Relaxed surfaces of KCu3Se2 (P-3m1)

Miller indices refer to the conventional cell with roughly a = 5.2 Å, c = 6.6 Å. A slab's termination, or an adsorbate's site, needn't be the most stable one. Unless it was free, the lattice is the bulk crystal's, which may come from another functional.

A (0001) slab (12 Cu, 4 K and 8 Se atoms), relaxed in r2SCAN+rVV10:
24
Lattice="5.1586 0 0 0 8.935 0 0 0 28.2738" pbc="T T F"
K 0 0.037 8.429
Se 0 3.112 9.191
Se 2.579 7.304 9.219
Cu 1.298 2.261 10.878
Cu 3.86 2.261 10.878
Cu 2.579 8.907 10.886
Cu 0 4.48 11.016
Cu 1.295 6.676 11.015
Cu 3.864 6.676 11.015
Se 2.579 1.472 12.615
Se 0 5.97 12.765
K 0 0.056 14.126
K 2.579 4.412 14.148
Se 2.579 7.433 15.509
Se 0 2.995 15.659
Cu 1.284 6.727 17.259
Cu 3.874 6.727 17.259
Cu 2.579 8.922 17.257
Cu 1.281 2.206 17.396
Cu 3.878 2.206 17.396
Cu 0 4.495 17.388
Se 2.579 1.356 19.083
Se 0 6.099 19.055
K 2.579 4.43 19.845

A (0001) slab (6 Cu, 2 K and 4 Se atoms), relaxed in r2SCAN+rVV10 with the first 6 atoms held:
12
Lattice="5.1586 0 0 -2.5793 4.4675 0 0 0 26.8377" pbc="T T F"
Cu 2.579 0 10.958
Cu -1.29 2.234 10.958
Cu 1.29 2.234 10.958
Se 2.579 1.489 12.701
K 0 0 14.137
Se 0 2.978 15.573
K 0 0 8.238
Se 0 2.978 9.18
Cu -1.287 2.235 17.338
Cu 1.287 2.235 17.338
Cu 0 4.464 17.338
Se 2.579 1.489 19.041
